Relaxed point defects in Cu2S5Al3PMg (P-4m2)

Each is one defect in a periodic cell, named by the atoms that it adds and removes. Nearby atoms may have rearranged, and its site needn't be the most stable one. Unless it was free, the lattice is the bulk crystal's, which may come from another functional.

One S vacancy (Al24Cu16Mg8P8S39, charge +2), relaxed in r2SCAN:
95
Lattice="7.5728 7.5728 0 -7.5728 7.5728 0 0 0 16.2251" pbc="T T T"
Cu 0.004 3.824 0.038
Cu 0.004 11.321 0.038
S 1.904 7.573 1.237
S -1.89 3.784 1.315
S 1.932 3.884 1.31
S -1.91 7.572 1.318
S 5.704 7.574 1.346
S 1.932 11.263 1.309
S -1.888 11.361 1.316
Al -1.908 1.912 2.601
Al -1.874 5.669 2.58
Al 5.663 5.661 2.601
Al 1.941 5.775 2.593
Al 1.941 9.372 2.594
Al -1.873 9.474 2.579
Al 2.002 2.588 3.099
Al 2 12.562 3.095
S 3.798 5.689 3.904
S -3.711 5.786 3.927
S -3.71 9.356 3.928
S 3.799 9.457 3.902
P -0.004 1.91 4.015
P 0.016 5.692 3.976
P 0.016 9.454 3.975
P -0.006 13.235 4.014
Cu 3.632 3.734 5.139
Cu 3.634 11.41 5.142
Cu 3.831 7.573 5.24
Al -0.1 3.816 5.407
Al -7.503 7.573 5.393
Cu -3.742 7.571 5.382
Al 0.03 7.574 5.378
Al -0.1 11.329 5.408
S -2.022 3.799 6.588
S 1.825 3.786 6.611
S -5.641 7.573 6.636
S -1.84 7.573 6.634
S 1.942 7.572 6.576
S 5.724 7.572 6.572
S -2.023 11.348 6.587
S 1.825 11.358 6.611
Mg -1.893 5.676 8.143
Mg 1.882 5.706 8.123
Mg 5.676 5.688 8.108
Mg 1.882 9.438 8.122
Mg -1.892 9.47 8.142
Mg 5.675 9.458 8.108
Mg 1.876 1.895 8.152
Mg 1.877 13.249 8.152
S -0.02 1.898 9.631
S -3.792 5.68 9.622
S 0 5.672 9.633
S 3.784 5.68 9.603
S -3.791 9.464 9.621
S 0.001 9.471 9.634
S 3.783 9.464 9.603
S -0.019 13.247 9.631
Al -3.787 7.572 10.869
Al 0.001 7.572 10.869
Al 3.785 7.572 10.855
Al 7.557 7.573 10.866
Cu 0.008 3.785 10.997
Cu 3.782 3.791 10.972
Cu 0.007 11.36 10.997
Cu 3.783 11.353 10.972
P -5.686 7.571 12.247
P 1.899 7.574 12.247
S -1.896 3.786 12.276
S 1.901 3.786 12.296
P -1.895 7.573 12.255
P 5.671 7.573 12.256
S -1.897 11.359 12.277
S 1.9 11.358 12.294
Al -1.89 1.947 13.586
Al 1.891 1.932 13.584
Al -1.884 5.624 13.587
Al 1.896 5.642 13.593
Al -1.884 9.52 13.587
Al 1.898 9.505 13.593
Al -1.89 13.198 13.586
Al 1.891 13.211 13.584
S 0.008 1.957 14.915
S -3.79 5.62 14.899
S 0.003 5.662 14.898
S 3.796 5.673 14.887
S -3.79 9.525 14.899
S 0.005 9.483 14.896
S 3.797 9.47 14.889
S 0.009 13.188 14.915
Cu -3.328 7.572 15.823
Cu 7.11 7.572 15.837
Cu 3.821 3.823 16.222
Cu -0.048 7.573 16.169
Cu 3.855 7.571 16.176
Cu 3.821 11.321 16.22

One S vacancy (Al24Cu16Mg8P8S39, charge -2), loosely relaxed in r2SCAN:
95
Lattice="7.5728 7.5728 0 -7.5728 7.5728 0 0 0 16.2251" pbc="T T T"
Cu -3.65 3.786 0.056
Cu -0.123 11.359 0.064
Cu 0.741 3.79 1.043
Cu 3.076 3.791 0.965
S -5.679 7.397 1.24
S 1.894 7.751 1.243
S -1.661 3.788 1.319
S -1.908 7.577 1.296
S 5.665 7.57 1.298
S -2.134 11.36 1.32
S 1.908 11.362 1.284
Al 1.949 5.648 2.224
Al -5.623 9.501 2.219
Al -1.867 1.887 2.606
Al -5.636 5.638 2.602
Al -1.867 5.689 2.606
Al 5.565 5.686 2.616
Al -2.006 9.461 2.616
Al 1.936 9.512 2.602
P 0.085 1.876 3.908
S -3.759 5.648 3.894
P 0.085 5.699 3.91
S 3.705 5.722 3.875
S -3.867 9.427 3.872
P -0.022 9.488 3.948
S 3.813 9.498 3.893
P -0.024 13.233 3.946
Cu 3.763 3.787 5.143
Cu -3.783 7.564 5.199
Cu 3.791 7.584 5.201
Al 0.016 0.015 5.291
Cu -3.772 3.787 5.264
Al 0.048 3.786 5.261
Al 0.013 7.561 5.293
Al -0.034 11.361 5.344
S -1.842 3.787 6.582
S 1.904 3.787 6.603
S -5.676 7.553 6.575
S -1.882 7.573 6.564
S 1.896 7.594 6.574
S 5.694 7.575 6.563
S -1.934 11.359 6.594
S 1.875 11.359 6.605
Mg -1.87 1.883 8.074
Mg 1.875 1.873 8.076
Mg -1.87 5.691 8.074
Mg 1.876 5.7 8.075
Mg 5.683 5.698 8.081
Mg -1.891 9.449 8.083
Mg 1.873 9.456 8.098
Mg 1.872 13.263 8.097
S 0 1.88 9.622
S -3.782 5.677 9.583
S 0 5.69 9.621
S 3.78 5.694 9.589
S -3.795 9.451 9.59
S -0.01 9.469 9.624
S 3.791 9.466 9.585
S -0.011 13.248 9.623
Al -3.793 7.562 10.86
Al -0.004 7.579 10.882
Al 3.779 7.581 10.862
Al -0.004 15.137 10.883
Cu -3.786 3.786 10.978
Cu 0.007 3.786 10.991
Cu 3.768 3.786 10.968
Cu -0.008 11.359 11.009
P -1.905 7.573 12.249
P 5.667 7.569 12.249
S -1.892 3.786 12.289
S 1.892 3.784 12.305
P -5.678 7.571 12.258
P 1.893 7.573 12.26
S -1.915 11.359 12.29
S 1.895 11.359 12.302
Al -1.849 1.936 13.622
Al -1.849 5.634 13.624
Al 5.623 5.632 13.628
Al -1.947 9.511 13.625
Al 1.888 9.508 13.628
Al 1.889 13.209 13.627
Al 1.886 1.934 13.652
Al 1.887 5.635 13.651
S 0.007 1.94 14.926
S -3.764 5.643 14.887
S 0.009 5.631 14.928
S 3.762 5.62 14.933
S -3.808 9.521 14.927
S -0.03 9.501 14.893
S 3.809 9.5 14.887
S -0.03 13.216 14.892
Cu -3.79 7.577 16.156
Cu -0.009 7.569 16.18
Cu 3.783 7.566 16.158
Cu 7.562 7.577 16.178

One S vacancy (Al24Cu16Mg8P8S39, charge +1, atomic moments summing to 0.4 μB), relaxed in r2SCAN:
95
Lattice="7.5728 7.5728 0 -7.5728 7.5728 0 0 0 16.2251" pbc="T T T"
Cu -0.005 3.827 0.037
Cu -0.005 11.318 0.036
S 1.908 7.573 1.25
S -1.891 3.788 1.324
S 1.93 3.881 1.275
S -1.899 7.571 1.306
S 5.698 7.574 1.322
S 1.929 11.265 1.275
S -1.89 11.357 1.325
Al -1.897 1.9 2.607
Al -1.891 5.679 2.598
Al 1.94 5.743 2.589
Al 5.675 5.674 2.605
Al 1.939 9.402 2.589
Al -1.892 9.464 2.597
Al 2.001 2.769 3.215
Al 2.001 12.377 3.215
S 3.806 5.709 3.899
S -3.716 5.795 3.928
S -3.716 9.35 3.928
S 3.806 9.436 3.898
P -0.004 1.892 4.004
P 0.016 5.685 3.971
P 0.015 9.463 3.97
P -0.005 13.25 4.003
Cu 3.62 3.753 5.131
Cu 3.622 11.392 5.131
Cu 3.838 7.573 5.255
Al -0.08 3.795 5.382
Al -7.525 7.571 5.374
Cu -3.741 7.573 5.384
Al 0.015 7.574 5.355
Al -0.079 11.35 5.384
S -2.005 3.796 6.587
S 1.827 3.786 6.634
S -5.656 7.573 6.631
S -1.838 7.572 6.644
S 1.926 7.572 6.575
S 5.72 7.573 6.599
S -2.006 11.349 6.587
S 1.829 11.358 6.635
Mg -1.892 1.894 8.104
Mg 1.875 1.89 8.143
Mg -1.89 5.669 8.13
Mg 1.878 5.708 8.117
Mg 1.877 9.436 8.117
Mg -1.889 9.476 8.13
Mg -1.892 13.25 8.103
Mg 1.874 13.256 8.142
S -0.017 1.898 9.637
S -3.792 5.681 9.619
S -0.001 5.673 9.637
S 3.784 5.68 9.602
S -3.79 9.463 9.619
S -0.001 9.471 9.638
S 3.783 9.465 9.602
S -0.017 13.248 9.637
Al 3.785 7.573 10.85
Al -3.786 7.572 10.864
Al 0.001 7.572 10.867
Al 7.558 7.573 10.866
Cu 0.008 3.786 10.999
Cu 3.782 3.79 10.97
Cu 0.008 11.359 10.999
Cu 3.783 11.355 10.97
P -5.684 7.572 12.247
P -1.895 7.573 12.249
P 1.9 7.574 12.244
S -1.898 3.787 12.277
S 1.901 3.787 12.296
P 5.67 7.572 12.25
S -1.898 11.358 12.277
S 1.901 11.358 12.296
Al -1.89 1.944 13.585
Al 1.893 1.933 13.587
Al -1.885 5.629 13.587
Al 1.896 5.642 13.595
Al -1.886 9.517 13.588
Al 1.897 9.504 13.595
Al -1.89 13.2 13.586
Al 1.894 13.211 13.587
S 0.007 1.96 14.906
S -3.787 5.62 14.896
S 0.001 5.665 14.889
S 3.797 5.674 14.879
S -3.787 9.525 14.896
S 0.001 9.48 14.889
S 3.797 9.47 14.879
S 0.007 13.186 14.906
Cu -3.318 7.573 15.82
Cu 7.106 7.573 15.821
Cu -3.745 3.745 16.221
Cu -0.031 7.572 16.173
Cu 3.84 7.572 16.173
Cu -3.744 11.4 16.222

One S vacancy (Al24Cu16Mg8P8S39, charge -1, atomic moments summing to 0.5 μB), loosely relaxed in r2SCAN:
95
Lattice="7.5728 7.5728 0 -7.5728 7.5728 0 0 0 16.2251" pbc="T T T"
Cu -3.681 3.787 0.041
Cu -0.1 11.359 0.064
Cu 3.105 3.787 0.707
Cu 0.697 3.787 0.769
S -5.674 7.473 1.249
S 1.9 7.673 1.249
S -1.701 3.787 1.3
S -1.909 7.574 1.294
S 5.664 7.572 1.295
S -2.1 11.359 1.302
S 1.907 11.359 1.291
Al 1.931 1.99 2.261
Al 1.931 5.584 2.261
Al -1.889 1.891 2.595
Al -5.636 5.663 2.588
Al -1.889 5.683 2.595
Al 5.588 5.683 2.602
Al -1.984 9.463 2.602
Al 1.936 9.483 2.589
S 3.699 5.681 3.827
S -3.874 9.465 3.827
P 0.075 1.898 3.888
S -3.766 5.654 3.886
P 0.075 5.673 3.888
P -0.014 9.488 3.937
S 3.806 9.492 3.885
P -0.014 13.233 3.935
Cu 3.763 3.787 5.161
Cu -3.791 7.589 5.165
Cu 3.782 7.557 5.166
Cu -3.778 3.786 5.255
Al 0.039 3.786 5.279
Al -7.541 7.588 5.275
Al 0.031 7.558 5.274
Al -0.019 11.361 5.343
S -1.879 7.566 6.525
S 5.694 7.58 6.526
S -1.852 3.787 6.579
S 1.899 3.787 6.605
S -5.668 7.565 6.564
S 1.904 7.581 6.563
S -1.925 11.359 6.586
S 1.879 11.359 6.61
Mg -1.874 1.876 8.075
Mg 1.875 1.875 8.094
Mg -5.698 5.697 8.104
Mg -1.875 5.698 8.075
Mg 1.875 5.699 8.094
Mg 5.689 5.707 8.073
Mg -1.884 9.439 8.074
Mg 1.875 9.448 8.104
S -0.008 1.878 9.635
S -3.781 5.683 9.598
S -0.008 5.694 9.635
S 3.79 5.696 9.598
S -3.783 9.449 9.598
S -0.012 9.465 9.632
S 3.793 9.462 9.599
S -0.012 13.254 9.632
Al -3.785 7.566 10.879
Al -0.008 7.582 10.9
Al 3.786 7.58 10.88
Al -0.007 15.137 10.901
Cu -3.782 3.786 10.989
Cu 0.002 3.786 11.003
Cu 3.777 3.786 10.973
Cu -0.014 11.359 11.013
S -1.89 3.786 12.318
S 1.896 3.786 12.314
P -5.676 7.576 12.278
P -1.903 7.574 12.29
P 1.895 7.57 12.278
P 5.669 7.572 12.288
S -1.915 11.359 12.318
S 1.893 11.359 12.312
Al 1.888 9.51 13.635
Al 1.887 13.209 13.635
Al -1.849 1.946 13.657
Al 1.887 1.942 13.66
Al -1.849 5.627 13.658
Al 1.887 5.631 13.66
Al -1.944 9.521 13.661
Al -1.944 13.198 13.66
S -3.772 5.656 14.905
S -0.023 9.493 14.915
S 3.802 9.49 14.905
S -0.023 13.226 14.915
S 0.028 1.975 14.981
S 0.028 5.598 14.981
S 3.747 5.582 14.981
S -3.827 9.564 14.982
Cu -0.009 0.009 16.191
Cu -3.788 7.587 16.159
Cu -0.009 7.563 16.191
Cu 3.786 7.558 16.159

One P vacancy (Al24Cu16Mg8P7S40, charge -3), loosely relaxed in r2SCAN:
95
Lattice="7.5728 7.5728 0 -7.5728 7.5728 0 0 0 16.2251" pbc="T T T"
Cu -0.051 3.849 0.041
Cu -0.051 11.293 0.044
S -1.973 3.805 1.315
S 1.884 3.79 1.314
S -5.682 7.572 1.295
S -1.96 7.571 1.303
S 1.873 7.572 1.317
S 5.66 7.573 1.318
S -1.974 11.338 1.316
S 1.884 11.354 1.313
Al -5.653 5.686 2.586
Al -1.958 5.685 2.601
Al 1.926 5.674 2.6
Al 5.628 5.673 2.593
Al -5.651 9.458 2.586
Al -1.959 9.458 2.601
Al 1.924 9.47 2.601
Al 5.629 9.472 2.595
S -3.806 5.673 3.923
S 3.781 5.684 3.919
S -3.805 9.472 3.924
S 3.78 9.46 3.918
P -0.004 1.894 3.958
P -0.011 5.669 3.962
P -0.013 9.476 3.963
P -0.006 13.25 3.958
Cu -3.813 7.572 5.244
Cu -3.767 3.778 5.273
Al 0.013 7.572 5.337
Cu 3.83 7.573 5.268
Cu -3.768 11.367 5.273
Al 0.01 3.776 5.366
Al -7.568 7.572 5.365
Al 0.012 11.369 5.368
S -1.86 3.727 6.631
S 1.899 3.789 6.616
S -5.685 7.573 6.609
S -1.881 7.573 6.557
S 1.903 7.573 6.581
S 5.715 7.572 6.636
S -1.859 11.418 6.63
S 1.9 11.356 6.618
Mg -1.836 5.675 8.092
Mg 1.942 5.695 8.146
Mg 1.941 9.45 8.147
Mg -1.836 9.47 8.092
Mg 1.885 1.893 8.203
Mg 1.884 13.253 8.203
Mg -1.711 1.855 8.267
Mg -1.711 13.29 8.268
S -3.704 5.615 9.531
S -3.703 9.526 9.532
S 0.032 5.697 9.609
S 3.849 5.714 9.611
S 0.032 9.447 9.61
S 3.848 9.43 9.61
S 0.123 1.806 9.774
S 0.123 13.342 9.777
Al -4.119 7.572 10.82
Al -0.043 7.571 10.889
Al 3.934 7.572 10.946
Cu 0.019 3.769 10.962
Cu 3.792 3.798 10.969
Cu 3.792 11.345 10.969
Cu 0.022 11.376 10.96
Al -6.625 7.57 11.567
P -2.031 7.574 12.158
P 1.915 7.57 12.231
S -1.888 3.77 12.307
S 1.901 3.872 12.289
P 5.887 7.569 12.255
S 1.902 11.271 12.291
S -1.888 11.374 12.306
Al 1.648 1.794 13.315
Al 1.648 13.35 13.315
Al -1.992 5.663 13.549
Al 1.861 5.661 13.604
Al -1.992 9.482 13.551
Al 1.862 9.48 13.603
Al 5.683 9.459 13.616
Al -1.888 13.255 13.618
S -3.925 5.706 14.762
S -3.925 9.436 14.764
S -0.07 5.699 14.877
S 3.754 5.671 14.911
S -0.068 9.445 14.878
S 3.755 9.471 14.911
S -0.06 1.97 14.977
S -0.057 13.171 14.978
Cu -3.842 3.861 16.121
Cu -3.815 7.571 16.103
Cu -3.84 11.282 16.124
Cu -0.04 7.571 16.222
Cu 3.771 7.571 16.205
Cu 7.549 7.571 16.152

One P vacancy (Al24Cu16Mg8P7S40, charge +1), loosely relaxed in r2SCAN:
95
Lattice="7.5728 7.5728 0 -7.5728 7.5728 0 0 0 16.2251" pbc="T T T"
Cu 0.002 3.787 0.007
Cu -3.794 7.575 0.017
Cu 0.003 11.355 0.007
Cu -7.562 7.575 0.056
S -1.906 3.786 1.289
S 1.902 3.787 1.305
S -5.665 7.573 1.334
S -1.9 7.572 1.295
S 1.901 7.571 1.301
S 5.663 7.572 1.298
S -1.907 11.357 1.288
S 1.901 11.356 1.307
Al -5.641 5.668 2.624
Al -1.933 5.68 2.601
Al 1.931 5.683 2.609
Al 5.636 5.678 2.601
Al -5.641 9.477 2.624
Al -1.934 9.464 2.6
Al 1.931 9.459 2.61
Al 5.636 9.465 2.601
S -3.78 5.663 3.914
S 3.788 5.673 3.91
S -3.779 9.481 3.915
S 3.789 9.472 3.91
P -0.01 1.907 3.967
P -0.006 5.675 3.963
P -0.008 9.47 3.964
P -0.01 13.237 3.967
Cu -3.785 7.572 5.213
Cu 3.791 7.572 5.228
Cu -3.77 3.777 5.265
Al -0.01 7.572 5.346
Al 7.565 7.572 5.334
Cu -3.769 11.367 5.265
Al -0.01 3.794 5.367
Al -0.009 11.35 5.368
S -1.889 3.782 6.648
S 1.894 3.802 6.606
S -5.68 7.572 6.566
S -1.907 7.572 6.589
S 1.893 7.572 6.578
S 5.683 7.571 6.593
S 1.894 11.343 6.608
S -1.888 11.364 6.648
Mg -1.831 1.863 8.138
Mg 1.885 1.893 8.077
Mg -1.922 5.705 8.134
Mg 1.887 5.701 8.111
Mg -1.92 9.44 8.132
Mg 1.886 9.443 8.111
Mg -1.828 13.281 8.141
Mg 1.885 13.252 8.08
S -3.842 5.695 9.647
S -0.015 5.685 9.627
S 3.812 5.684 9.602
S -3.84 9.454 9.641
S -0.015 9.46 9.629
S 3.81 9.462 9.603
S 0.066 1.879 9.675
S 0.069 13.27 9.68
Al -7.264 7.577 10.943
Al -4.085 7.578 10.92
Al -0.071 7.572 10.867
Al 3.865 7.572 10.85
Cu -3.763 3.783 10.956
Cu -0.013 3.792 10.974
Cu -3.762 11.362 10.955
Cu -0.014 11.352 10.975
P -2.039 7.573 12.225
P 1.902 7.571 12.204
P 5.821 7.573 12.228
S -1.892 3.785 12.301
S 1.9 3.821 12.266
S 1.9 11.321 12.269
S -1.891 11.359 12.301
Al -1.888 1.92 13.582
Al -1.886 5.651 13.577
Al 1.895 5.682 13.6
Al -1.888 9.493 13.579
Al 1.895 9.457 13.602
Al -1.89 13.224 13.581
Al 1.892 2.16 13.728
Al 1.893 12.957 13.756
S 0.013 1.871 14.904
S -3.789 5.701 14.894
S -0.003 5.674 14.886
S 3.794 5.676 14.878
S -3.794 9.443 14.889
S -0.003 9.469 14.886
S 3.795 9.468 14.879
S 0.008 13.274 14.908
Cu 3.777 3.784 16.203
Cu 0.004 7.571 16.221
Cu 3.779 7.571 16.201
Cu 3.776 11.357 16.208

One P vacancy (Al24Cu16Mg8P7S40, charge -1), relaxed in r2SCAN:
95
Lattice="7.5728 7.5728 0 -7.5728 7.5728 0 0 0 16.2251" pbc="T T T"
Cu -0.011 3.839 0.005
Cu 7.531 7.572 0.016
Cu -0.009 11.309 0.003
S -1.904 3.787 1.321
S 1.9 3.799 1.307
S -5.674 7.574 1.311
S -1.862 7.573 1.318
S 1.903 7.571 1.286
S 5.629 7.572 1.324
S 1.9 11.345 1.308
S -1.902 11.359 1.322
Al -5.641 5.675 2.594
Al -1.928 5.682 2.603
Al 1.931 5.688 2.594
Al 5.636 5.68 2.608
Al -5.642 9.471 2.595
Al -1.927 9.463 2.603
Al 1.932 9.455 2.593
Al 5.634 9.466 2.606
S -3.786 5.673 3.908
S 3.78 5.68 3.914
S -3.786 9.471 3.908
S 3.78 9.465 3.914
P -0.001 1.899 3.965
P 0.002 5.679 3.967
P 0.004 9.467 3.964
P 0.002 13.242 3.966
Cu -3.779 3.783 5.247
Cu -3.781 7.572 5.225
Cu 3.779 7.573 5.241
Cu -3.779 11.361 5.246
Al 0 -0.001 5.343
Al 0 3.792 5.357
Al 0.006 7.574 5.351
Al -0.002 11.351 5.358
S -1.888 3.786 6.614
S 1.895 3.831 6.597
S -5.677 7.572 6.574
S -1.886 7.571 6.59
S 1.891 7.571 6.609
S 5.678 7.572 6.589
S 1.895 11.311 6.597
S -1.891 11.356 6.615
Mg -1.879 1.879 8.134
Mg 1.884 1.919 8.073
Mg -1.867 5.689 8.133
Mg -1.87 9.452 8.134
Mg 1.885 13.224 8.071
Mg -1.879 13.263 8.133
Mg 1.882 5.699 8.165
Mg 1.881 9.443 8.164
S 0.024 1.927 9.596
S -3.799 5.637 9.552
S 3.798 5.669 9.642
S -3.801 9.503 9.556
S 3.797 9.473 9.643
S 0.025 13.211 9.592
S -0.002 5.664 9.679
S -0.004 9.476 9.677
Al -4.258 7.568 10.731
Al -7.077 7.567 10.756
Al -0.09 7.571 10.914
Al 3.886 7.571 10.895
Cu 3.725 3.757 11.034
Cu 3.723 11.386 11.035
Cu 0.065 3.757 11.064
Cu 0.065 11.38 11.064
P -2.148 7.57 12.171
P 1.902 7.572 12.245
P 5.935 7.572 12.169
S -1.898 3.785 12.294
S -1.897 11.358 12.294
S 1.901 3.513 12.416
S 1.9 11.631 12.414
Al 1.896 5.525 13.548
Al 1.895 9.621 13.546
Al -1.839 1.905 13.573
Al -1.943 5.664 13.574
Al -1.943 9.479 13.573
Al -1.84 13.239 13.573
Al -5.682 6.149 13.774
Al -5.684 9.009 13.781
S -0.01 5.68 14.84
S 3.8 5.679 14.836
S -0.01 9.467 14.839
S 3.8 9.466 14.835
S -0.04 1.914 14.978
S -3.751 5.662 14.964
S -3.749 9.484 14.967
S -0.037 13.233 14.974
Cu 3.793 3.837 16.212
Cu -3.754 7.572 16.223
Cu 0.009 7.573 16.168
Cu 3.778 7.573 16.152
Cu 3.792 11.309 16.21

One P vacancy (Al24Cu16Mg8P7S40, charge -2, atomic moments summing to 0.4 μB), loosely relaxed in r2SCAN:
95
Lattice="7.5728 7.5728 0 -7.5728 7.5728 0 0 0 16.2251" pbc="T T T"
Cu -0.045 3.851 0.027
Cu -0.046 11.29 0.031
S -1.964 3.803 1.303
S 1.88 3.79 1.306
S -5.689 7.571 1.3
S -1.941 7.571 1.303
S 1.877 7.572 1.307
S 5.645 7.573 1.311
S -1.965 11.34 1.305
S 1.881 11.353 1.306
Al -5.652 5.681 2.59
Al -1.953 5.682 2.601
Al 1.926 5.677 2.599
Al 5.626 5.674 2.592
Al -5.651 9.462 2.59
Al -1.954 9.46 2.601
Al 1.925 9.467 2.599
Al 5.626 9.471 2.593
S -3.802 5.669 3.92
S 3.781 5.684 3.917
S -3.802 9.475 3.921
S 3.781 9.46 3.917
P -0.006 1.889 3.956
P -0.009 5.664 3.963
P -0.011 9.481 3.962
P -0.008 13.254 3.956
Cu -3.807 7.572 5.238
Cu -3.761 3.775 5.273
Al 0.016 7.572 5.332
Cu 3.83 7.572 5.268
Cu -3.762 11.369 5.274
Al 0.011 3.771 5.364
Al -7.572 7.572 5.365
Al 0.012 11.373 5.365
S -1.856 3.722 6.64
S 1.9 3.792 6.616
S -5.682 7.572 6.606
S -1.878 7.572 6.559
S 1.905 7.571 6.583
S 5.714 7.572 6.648
S -1.854 11.424 6.639
S 1.902 11.352 6.617
Mg -1.819 5.674 8.085
Mg 1.947 5.696 8.143
Mg 1.946 9.448 8.143
Mg -1.818 9.47 8.083
Mg -5.675 5.676 8.177
Mg -5.676 9.468 8.178
Mg -1.723 1.853 8.269
Mg -1.722 13.292 8.269
S -3.699 5.605 9.523
S -3.698 9.543 9.521
S 0.041 5.682 9.624
S 3.848 5.7 9.629
S 3.847 9.447 9.629
S 0.039 9.461 9.623
S 0.137 1.812 9.791
S 0.138 13.329 9.79
Al -4.094 7.576 10.724
Al -0.041 7.572 10.881
Al 3.92 7.574 10.934
Cu 0.012 3.779 10.991
Cu 3.77 3.79 10.99
Cu 0.012 11.362 10.991
Cu 3.77 11.356 10.991
Al -6.696 7.569 11.331
P -2.048 7.573 12.144
P 1.911 7.571 12.238
P 5.892 7.571 12.236
S -1.902 3.771 12.309
S 1.888 3.756 12.327
S -1.902 11.373 12.309
S 1.887 11.388 12.328
Al 1.681 1.702 13.458
Al -1.99 5.668 13.544
Al -1.987 9.477 13.545
Al 1.674 13.444 13.457
Al 1.856 5.62 13.588
Al 5.666 5.682 13.608
Al 1.857 9.523 13.588
Al 5.666 9.46 13.606
S -3.912 5.721 14.791
S -3.909 9.423 14.792
S -0.07 5.696 14.861
S 3.748 5.664 14.894
S -0.068 9.448 14.862
S 3.749 9.479 14.894
S -0.072 1.951 14.972
S -0.074 13.189 14.975
Cu -3.839 3.85 16.135
Cu -3.808 7.571 16.148
Cu -3.839 11.294 16.137
Cu -0.031 7.571 16.21
Cu 3.764 7.572 16.185
Cu 7.544 7.572 16.17

One Mg vacancy (Al24Cu16Mg7P8S40, charge -2), relaxed in r2SCAN:
95
Lattice="7.5728 7.5728 0 -7.5728 7.5728 0 0 0 16.2251" pbc="T T T"
Cu -0.001 3.786 0.018
Cu 3.785 3.787 -0.001
Cu -0.001 11.356 0.017
Cu 3.781 11.354 0
S -1.906 3.788 1.317
S 1.901 3.789 1.322
S -5.671 7.571 1.314
S -1.902 7.574 1.311
S 1.9 7.576 1.317
S 5.667 7.575 1.31
S -1.901 11.359 1.32
S 1.898 11.358 1.325
Al -5.648 5.682 2.626
Al -1.931 5.681 2.619
Al 1.926 5.681 2.625
Al 5.642 5.683 2.619
Al -5.647 9.466 2.629
Al -1.937 9.465 2.621
Al 1.93 9.466 2.623
Al 5.647 9.467 2.62
S -3.787 5.676 3.914
S 3.786 5.683 3.916
S -3.783 9.468 3.915
S 3.784 9.468 3.923
P -0.008 1.902 3.967
P -0.005 5.67 3.977
P 0.001 9.472 3.984
P -0.007 13.254 3.978
Cu -3.793 3.791 5.272
Cu 3.711 3.797 5.275
Cu -3.853 7.56 5.268
Cu 3.782 7.57 5.26
Al 0.067 3.78 5.407
Al -7.505 7.586 5.387
Al -0.002 7.565 5.366
Al -0.001 11.369 5.382
S 1.885 3.69 6.637
S -1.887 3.782 6.609
S 1.885 7.549 6.615
S -1.903 7.573 6.581
S 5.691 7.58 6.581
S -5.687 7.681 6.609
S -1.902 11.363 6.608
S 1.887 11.391 6.641
Mg -1.736 1.883 8.141
Mg 1.883 5.562 8.082
Mg -1.887 5.685 8.108
Mg 5.698 5.701 8.107
Mg -5.689 5.831 8.078
Mg -2.017 9.457 8.137
Mg 1.887 9.46 8.11
S 0.116 1.883 9.607
S -3.79 5.685 9.608
S -0.001 5.673 9.636
S 3.789 5.672 9.61
S -3.889 9.458 9.583
S -0.027 9.455 9.601
S 3.82 9.459 9.576
S 0.005 13.26 9.634
Al 0.014 0.065 10.825
Al -3.798 7.638 10.808
Al 3.8 7.573 10.835
Al -0.009 7.571 10.852
Cu -0.007 3.706 10.968
Cu -3.774 11.283 10.952
Cu -0.003 11.352 10.967
Cu 3.791 11.352 10.957
P -1.907 7.569 12.239
P 1.901 7.575 12.231
P 5.685 7.565 12.241
S -1.895 3.787 12.304
S 1.896 3.792 12.306
P -5.674 7.564 12.252
S -1.889 11.359 12.304
S 1.895 11.357 12.297
Al -1.89 1.924 13.59
Al 1.893 1.926 13.588
Al -1.892 5.644 13.597
Al 1.893 5.639 13.595
Al -1.893 9.498 13.591
Al 1.893 9.501 13.593
Al -1.89 13.215 13.598
Al 1.895 13.22 13.598
S -0.001 1.904 14.903
S -3.784 5.665 14.903
S 0.001 5.672 14.906
S 3.786 5.673 14.899
S -3.784 9.476 14.898
S 0.002 9.475 14.9
S 3.785 9.473 14.894
S 0.002 13.239 14.907
Cu 0 0.001 16.223
Cu -3.788 7.573 16.203
Cu -0.001 7.574 16.223
Cu 3.782 7.575 16.206
